Relaxed structures: P42/mnm IrO2(100) on P-4m2 CdZnTe2(100) [zincblende (110)]

2 cells of IrO2(100) on 1 of CdZnTe2(100), with [010] along [010]; the film is strained by +1.0% and −0.9% in the plane and +0.2% along its normal. The learned potential PET-MAD placed the film on the substrate, for up to three pairs of terminations. DFT then relaxed up to 6 Å on each side of the interface, with the rest of the substrate held and the rest of the film rigid, and the same atoms of each slab alone.

The interface (5 Cd, 12 Ir, 24 O, 10 Te and 5 Zn atoms), relaxed in r2SCAN+rVV10:
56
Lattice="4.4305 0 0 0 6.3806 0 0 0 48" pbc="T T F"
Te 2.211 4.465 6.635
Cd 4.427 5.92 7.354
Zn 2.213 3.23 8.94
Te 4.428 1.747 9
Cd 0 0 11.204
Te 2.215 4.653 11.204
Te 0 1.727 13.419
Zn 2.215 3.19 13.419
Cd 0 0 15.634
Te 2.215 4.653 15.634
Te 0 1.727 17.849
Zn 2.215 3.19 17.849
Cd 0 0 20.065
Te 2.215 4.653 20.065
Zn 2.213 3.147 22.233
Te 4.423 1.694 22.324
Te 2.134 4.702 24.373
Cd 4.324 6.362 24.595
Zn 2.353 3.156 26.412
Te 0.149 1.761 26.707
O 2.55 0.053 28.274
O 2.411 3.378 28.337
Ir 3.362 1.7 29.061
Ir 3.293 4.936 29.209
O 4.25 0.135 29.936
O 4.216 3.32 29.926
O 2.004 1.713 30.564
O 1.995 4.899 30.596
Ir 1.109 0.136 31.376
Ir 1.097 3.295 31.358
O 0.237 1.715 32.207
O 0.227 4.904 32.198
O 2.45 0.118 32.792
O 2.448 3.305 32.785
Ir 3.316 1.712 33.621
Ir 3.315 4.901 33.618
O 4.184 0.116 34.446
O 4.184 3.306 34.446
O 1.968 1.712 35.032
O 1.968 4.903 35.032
Ir 1.097 0.122 35.861
Ir 1.097 3.312 35.861
O 0.234 1.716 36.706
O 0.234 4.906 36.706
O 2.45 0.121 37.269
O 2.45 3.311 37.269
Ir 3.317 1.716 38.121
Ir 3.317 4.907 38.121
O 4.196 0.121 38.956
O 4.196 3.311 38.956
O 1.981 1.715 39.528
O 1.981 4.905 39.528
Ir 1.061 0.12 40.363
Ir 1.061 3.31 40.363
O 0.504 1.716 41.343
O 0.504 4.906 41.343

The slab of P-4m2 CdZnTe2(100) [zincblende (110)] alone (5 Cd, 10 Te and 5 Zn atoms), relaxed in r2SCAN+rVV10:
20
Lattice="4.4305 0 0 0 6.3806 0 0 0 33.6" pbc="T T F"
Te 2.211 4.465 6.641
Cd 4.427 5.92 7.36
Zn 2.213 3.23 8.947
Te 4.428 1.747 9.006
Cd 0 0 11.21
Te 2.215 4.653 11.21
Te 0 1.727 13.425
Zn 2.215 3.19 13.425
Cd 0 0 15.64
Te 2.215 4.653 15.64
Te 0 1.727 17.856
Zn 2.215 3.19 17.856
Cd 0 0 20.071
Te 2.215 4.653 20.071
Zn 2.214 3.158 22.241
Te 4.429 1.693 22.321
Te 2.213 4.678 24.417
Cd 4.429 0.033 24.641
Zn 2.208 2.747 26.152
Te 4.426 1.623 26.959

The strained slab of P42/mnm IrO2(100) alone (12 Ir and 24 O atoms), relaxed in r2SCAN+rVV10:
36
Lattice="4.4305 0 0 0 6.3806 0 0 0 26.88" pbc="T T F"
O 2.585 0.113 6.927
O 2.585 3.304 6.927
Ir 3.276 1.708 7.832
Ir 3.276 4.899 7.832
O 4.207 0.113 8.637
O 4.207 3.303 8.637
O 2.006 1.709 9.277
O 2.006 4.899 9.277
Ir 1.091 0.113 10.066
Ir 1.091 3.304 10.066
O 0.225 1.709 10.904
O 0.225 4.899 10.904
O 2.447 0.114 11.49
O 2.447 3.305 11.49
Ir 3.311 1.709 12.322
Ir 3.311 4.899 12.323
O 4.18 0.114 13.149
O 4.18 3.304 13.149
O 1.963 1.71 13.735
O 1.963 4.901 13.735
Ir 1.092 0.12 14.564
Ir 1.092 3.31 14.564
O 0.229 1.714 15.409
O 0.229 4.904 15.409
O 2.445 0.119 15.973
O 2.445 3.309 15.973
Ir 3.312 1.715 16.824
Ir 3.312 4.905 16.824
O 4.191 0.119 17.659
O 4.191 3.309 17.659
O 1.976 1.713 18.231
O 1.976 4.904 18.231
Ir 1.056 0.118 19.066
Ir 1.056 3.308 19.066
O 0.499 1.714 20.046
O 0.499 4.904 20.046

The interface (5 Cd, 12 Ir, 24 O, 10 Te and 5 Zn atoms), relaxed in r2SCAN+rVV10:
56
Lattice="4.4305 0 0 0 6.3806 0 0 0 48" pbc="T T F"
Te 4.429 1.645 6.553
Zn 2.212 2.778 7.342
Cd 0.002 0.088 8.897
Te 2.215 4.718 9.067
Te 0 1.727 11.222
Zn 2.215 3.19 11.222
Cd 0 0 13.437
Te 2.215 4.653 13.437
Te 0 1.727 15.652
Zn 2.215 3.19 15.652
Cd 0 0 17.868
Te 2.215 4.653 17.868
Te 0 1.727 20.083
Zn 2.215 3.19 20.083
Cd 0.008 6.337 22.25
Te 2.217 4.628 22.333
Te 4.346 1.748 24.413
Zn 2.097 3.155 24.591
Cd 0.261 6.223 26.304
Te 2.475 4.569 26.758
O 0.439 2.852 28.362
O 0.275 6.176 28.486
Ir 1.246 4.511 29.143
Ir 1.187 1.355 29.307
O 2.156 2.941 30.007
O 2.113 6.122 30.017
O 4.328 1.323 30.699
O 4.346 4.514 30.66
Ir 3.426 6.098 31.448
Ir 3.436 2.939 31.461
O 2.55 1.327 32.283
O 2.563 4.517 32.291
O 0.344 2.921 32.883
O 0.343 6.109 32.876
Ir 1.211 1.324 33.706
Ir 1.212 4.515 33.708
O 2.081 2.919 34.533
O 2.081 6.11 34.533
O 4.295 1.325 35.119
O 4.295 4.516 35.119
Ir 3.424 2.925 35.948
Ir 3.424 6.115 35.948
O 2.561 1.329 36.793
O 2.561 4.519 36.793
O 0.347 2.924 37.357
O 0.347 6.114 37.357
Ir 1.213 1.329 38.208
Ir 1.213 4.52 38.208
O 2.092 2.924 39.043
O 2.092 6.115 39.043
O 4.308 1.328 39.615
O 4.308 4.518 39.615
Ir 3.388 2.923 40.45
Ir 3.388 6.114 40.45
O 2.831 1.329 41.43
O 2.831 4.519 41.43

The slab of P-4m2 CdZnTe2(100) [zincblende (110)] alone (5 Cd, 10 Te and 5 Zn atoms), relaxed in r2SCAN+rVV10:
20
Lattice="4.4305 0 0 0 6.3806 0 0 0 33.6" pbc="T T F"
Te 4.429 1.645 6.641
Zn 2.212 2.778 7.43
Cd 0.002 0.088 8.985
Te 2.215 4.718 9.155
Te 0 1.727 11.31
Zn 2.215 3.19 11.31
Cd 0 0 13.525
Te 2.215 4.653 13.525
Te 0 1.727 15.74
Zn 2.215 3.19 15.74
Cd 0 0 17.956
Te 2.215 4.653 17.956
Te 0 1.727 20.171
Zn 2.215 3.19 20.171
Te 2.221 4.63 22.402
Cd 0.008 6.361 22.352
Te 0.001 1.717 24.573
Zn 2.215 3.192 24.665
Cd 0.005 5.888 26.216
Te 2.22 4.443 26.959
